Relaxed crystal structures

CaB2O4 (P21/c), relaxed in r2SCAN:
{"group": "P2_1/c", "cell": {"a": 7.361, "b": 7.612, "c": 8.968, "beta": 92.31}, "sites": [["Ca", "4e", -0.0126, 0.2146, 0.127], ["Ca", "4e", 0.4652, 0.2512, 0.1499], ["B", "4e", 0.1829, 0.567, 0.1373], ["B", "4e", 0.1972, 0.0707, 0.3703], ["B", "4e", 0.3061, 0.5998, 0.625], ["B", "4e", 0.3096, 0.0954, 0.8845], ["O", "4e", 0.0081, 0.4846, 0.8308], ["O", "4e", 0.1839, 0.7508, 0.0907], ["O", "4e", 0.2374, 0.051, 0.0315], ["O", "4e", 0.2155, 0.2538, 0.3172], ["O", "4e", 0.2491, 0.0598, 0.5292], ["O", "4e", 0.2918, 0.5547, 0.2818], ["O", "4e", 0.3134, 0.5474, 0.784], ["O", "4e", 0.4941, 0.6512, 0.5911]]}

Ca2B6O11 (P4bm), relaxed in r2SCAN:
{"group": "P4bm", "cell": {"a": 8.83, "c": 4.237}, "sites": [["Ca", "4c", 0.6821, 0.1821, 0.0186], ["B", "4c", 0.1166, 0.6166, 0.031], ["B", "8d", 0.2018, 0.0717, 0.5027], ["O", "8d", 0.2405, 0.0713, 0.1681], ["O", "8d", 0.084, 0.1797, 0.5927], ["O", "4c", 0.1472, 0.6472, 0.6805], ["O", "2b", 0.5, 0, 0.0675]]}

CaB2O4 (P21), relaxed in r2SCAN:
{"group": "P2_1", "cell": {"a": 7.404, "b": 7.641, "c": 4.442, "beta": 92.15}, "sites": [["Ca", "2a", 0.5051, 0.0064, 0.2497], ["Ca", "2a", 0.0331, 1, 0.1903], ["B", "2a", 0.1915, 0.8316, 0.7128], ["B", "2a", 0.8057, 0.8361, 0.7433], ["B", "2a", 0.6994, 0.6665, 0.2359], ["B", "2a", 0.6827, 0.1681, 0.7949], ["O", "2a", 0.2625, 0.1841, 0.4368], ["O", "2a", 0.7432, 0.3035, 0.5891], ["O", "2a", 0.6871, 0.9878, 0.6857], ["O", "2a", 0.2809, 0.9823, 0.8576], ["O", "2a", 0.182, 0.2815, 0.934], ["O", "2a", 0.2172, 0.6774, 0.9077], ["O", "2a", 0.4896, 0.2146, 0.8561], ["O", "2a", 0.9937, 0.8849, 0.6734]]}

CaB2O4 (Pccn), relaxed in r2SCAN:
{"group": "Pccn", "cell": {"a": 7.564, "b": 7.614, "c": 8.854}, "sites": [["Ca", "8e", 0.9973, 0.2431, 0.1234], ["B", "8e", 0.1984, 0.5842, 0.1202], ["B", "8e", 0.1911, 0.0843, 0.3685], ["O", "8e", -0.0035, 0.4108, 0.8713], ["O", "4d", 0.25, 0.75, 0.0491], ["O", "4c", 0.25, 0.25, 0.2998], ["O", "8e", 0.2614, 0.0623, 0.5232], ["O", "8e", 0.2632, 0.5688, 0.2744]]}
